Relaxed structures: BiInO3/LaScO3 on Ba0.5Sr0.5Zr0.5Sn0.5O3(001)

Each layer is strained to the substrate's lattice, and an alloy is one ordered cell. In a superlattice, the layers' middles were held while the interfaces relaxed.

Bulk BiInO3, strained in its (001) plane, started from a⁻a⁻c⁺ tilts (BiInO3), relaxed in r2SCAN:
{"group": "Pnma", "cell": {"a": 5.831, "b": 8.115, "c": 5.831}, "sites": [["Bi", "4c", 0.0371, 0.75, 0.4929], ["In", "4a", 0, 0, 0], ["O", "4c", 0.0399, 0.25, 0.1319], ["O", "8d", 0.1857, 0.0588, 0.6765]]}

Bulk BiInO3, strained in its (001) plane, started from a⁻a⁻c⁻ tilts (BiInO3), relaxed in r2SCAN:
{"group": "C2/c", "cell": {"a": 9.905, "b": 5.831, "c": 5.831, "beta": 124.65}, "sites": [["Bi", "4e", 0, 0.2677, 0.75], ["In", "4d", 0.25, 0.25, 0.5], ["O", "4e", 0, 0.3503, 0.25], ["O", "8f", 0.2143, 0.0747, 0.1446]]}

A superlattice of the two layers (11 Bi, 11 In, 13 La, 72 O and 13 Sc atoms), relaxed in r2SCAN:
120
Lattice="5.831 0 0 0 5.831 0 0 0 48.2884" pbc="T T T"
Sc 2.887 2.913 0.014
In 0.013 5.829 0.036
O 3.943 1.072 0.438
O 4.759 3.949 0.434
Bi 5.802 2.717 2.023
O 2.174 3.133 2.029
Bi 2.964 5.626 2.017
O 0.767 0.226 2.055
O 3.953 1.084 3.565
O 4.805 4 3.563
In 0.001 0.002 4.066
In 2.916 2.916 4.051
O 1.03 1.835 4.543
O 1.888 4.749 4.545
Bi 2.87 0.217 6.088
O 3.687 2.686 6.082
Bi 0.044 3.132 6.088
O 5.058 5.6 6.087
O 1.029 1.833 7.638
O 1.886 4.748 7.638
In 0 0 8.115
In 2.916 2.916 8.115
O 3.945 1.083 8.592
O 4.802 3.998 8.592
O 0.769 0.232 10.144
Bi 5.79 2.699 10.144
O 2.147 3.148 10.144
Bi 2.957 5.615 10.144
O 3.945 1.083 11.696
O 4.802 3.998 11.696
In 0 0 12.173
In 2.916 2.916 12.173
O 1.029 1.833 12.65
O 1.886 4.748 12.65
Bi 2.874 0.216 14.202
O 3.684 2.683 14.202
Bi 0.041 3.132 14.202
O 5.062 5.599 14.202
O 1.887 4.746 15.747
O 1.03 1.83 15.751
In 2.918 2.914 16.226
In 0.002 5.83 16.23
O 3.954 1.085 16.725
O 4.819 3.985 16.691
Bi 5.79 2.697 18.237
O 2.145 3.131 18.24
O 0.766 0.241 18.26
Bi 2.949 5.62 18.276
O 4.796 3.976 19.802
O 3.919 1.047 19.852
In 2.92 2.931 20.273
In 0.008 5.809 20.294
O 1.112 1.777 20.838
O 1.825 4.696 20.751
O 3.631 2.679 22.318
Bi 0.077 3.082 22.329
O 5.216 5.664 22.33
La 2.878 0.26 22.353
O 1.155 1.787 23.866
O 1.789 4.713 23.99
Sc 2.939 2.951 24.337
Sc 5.814 5.806 24.314
O 4.104 1.204 24.748
O 4.604 4.143 24.796
O 0.582 0.228 26.307
La 5.78 2.664 26.322
O 2.331 3.087 26.314
La 2.955 5.594 26.326
O 4.125 1.197 27.909
O 4.635 4.106 27.908
Sc 0 0.002 28.313
Sc 2.919 2.916 28.316
O 1.207 1.724 28.733
O 1.718 4.644 28.717
La 2.869 0.247 30.31
O 3.504 2.717 30.312
La 0.046 3.161 30.308
O 5.245 5.632 30.31
O 1.202 1.725 31.889
O 1.714 4.64 31.889
Sc 0 0 32.306
Sc 2.916 2.916 32.306
O 4.117 1.191 32.723
O 4.629 4.106 32.723
O 0.589 0.2 34.304
La 5.783 2.67 34.304
O 2.327 3.116 34.304
La 2.963 5.586 34.304
O 4.117 1.191 35.884
O 4.629 4.106 35.884
Sc 0 0 36.302
Sc 2.916 2.916 36.302
O 1.202 1.725 36.719
O 1.714 4.64 36.719
La 2.868 0.245 38.299
O 3.504 2.715 38.299
La 0.048 3.161 38.299
O 5.242 5.631 38.299
O 1.199 1.728 39.882
O 1.716 4.644 39.884
Sc 5.829 0.001 40.296
Sc 2.917 2.915 40.297
O 4.114 1.188 40.71
O 4.631 4.104 40.712
O 0.584 0.201 42.292
La 5.786 2.675 42.294
O 2.33 3.114 42.295
La 2.958 5.587 42.293
O 4.12 1.2 43.872
O 4.62 4.113 43.873
Sc 5.826 0.003 44.285
Sc 2.918 2.918 44.295
O 1.208 1.719 44.699
O 1.702 4.633 44.693
La 2.848 0.257 46.276
O 3.511 2.709 46.315
La 0.054 3.173 46.282
O 5.218 5.623 46.281
O 1.219 1.732 47.815
O 1.762 4.597 47.814
